Relaxed structures: Fm-3m Pt(111) on P6/mmm NbB2(0001)

4 cells of Pt(111) on 3 of NbB2(0001), with [1-10] along [1-100]; the film is strained by −3.6% and −3.6% in the plane and +4.9% along its normal. The learned potential PET-MAD placed the film on the substrate, for up to three pairs of terminations. DFT then relaxed up to 6 Å on each side of the interface, with the rest of the substrate held and the rest of the film rigid, and the same atoms of each slab alone.

The interface (B24Nb12Pt24), relaxed in r2SCAN+rVV10:
60
Lattice="0 5.3663 0 -4.6474 -2.6832 0 0 0 40.32" pbc="T T F"
B -1.551 0.89 7.256
B -3.099 1.786 7.255
B -0.001 1.786 7.255
B -3.1 3.573 7.256
B -0.002 3.573 7.256
B -1.55 4.469 7.255
Nb -3.1 -0.004 8.888
Nb -1.55 2.68 8.888
Nb -0.001 5.363 8.888
B -1.55 0.893 10.559
B -3.099 1.787 10.559
B 0 1.787 10.559
B -3.099 3.576 10.559
B -0.001 3.576 10.559
B -1.549 4.47 10.559
Nb -3.098 0 12.218
Nb 0 0 12.218
Nb -1.549 2.683 12.218
B -3.098 -1.789 13.878
B -1.549 -0.894 13.878
B -1.549 0.894 13.878
B -3.098 1.789 13.878
B 0 1.789 13.878
B 0 3.578 13.878
Nb -3.094 0.007 15.527
Nb -1.548 2.684 15.534
Nb -0.002 5.361 15.537
B -1.549 -0.89 17.218
B -4.643 0.896 17.215
B -1.551 0.896 17.226
B -3.095 1.787 17.228
B 0 1.792 17.171
B -3.094 3.578 17.174
Nb -4.618 -2.634 18.766
Nb -3.133 -0.058 18.788
Nb -1.535 2.699 18.763
Pt -0.455 1.78 21.008
Pt -2.845 3.158 21.011
Pt -0.514 4.429 21.084
Pt -2.776 0.51 21.213
Pt -4.324 -2.183 23.503
Pt -1.999 -0.838 23.545
Pt -4.322 0.503 23.545
Pt -1.988 1.863 23.533
Pt -3.462 -0.704 25.926
Pt -1.137 0.642 25.923
Pt -3.459 1.982 25.923
Pt -1.135 3.326 25.924
Pt -2.614 0.759 28.3
Pt -0.291 2.101 28.3
Pt -2.614 3.443 28.3
Pt -0.291 4.784 28.3
Pt -4.164 -1.927 30.669
Pt -1.84 -0.585 30.669
Pt -4.164 0.757 30.669
Pt -1.84 2.098 30.669
Pt -3.391 -0.583 33.086
Pt -1.067 0.758 33.086
Pt -3.391 2.1 33.086
Pt -1.067 3.442 33.086

The strained slab of Fm-3m Pt(111) alone (Pt24), relaxed in r2SCAN+rVV10:
24
Lattice="0 5.3663 0 -4.6474 -2.6832 0 0 0 25.6" pbc="T T F"
Pt -3.52 -0.531 6.831
Pt -1.196 0.811 6.83
Pt -3.52 2.152 6.831
Pt -1.196 3.494 6.831
Pt -2.509 0.391 9.238
Pt -0.185 1.733 9.238
Pt -2.509 3.075 9.238
Pt -0.185 4.416 9.238
Pt -3.719 -0.206 11.62
Pt -1.396 1.136 11.62
Pt -3.719 2.478 11.62
Pt -1.396 3.819 11.62
Pt -2.637 0.606 14.017
Pt -0.313 1.948 14.017
Pt -2.637 3.289 14.017
Pt -0.313 4.631 14.017
Pt -4.186 -2.08 16.386
Pt -1.863 -0.738 16.386
Pt -4.186 0.603 16.386
Pt -1.863 1.945 16.386
Pt -3.413 -0.736 18.803
Pt -1.089 0.605 18.803
Pt -3.413 1.947 18.803
Pt -1.089 3.288 18.803
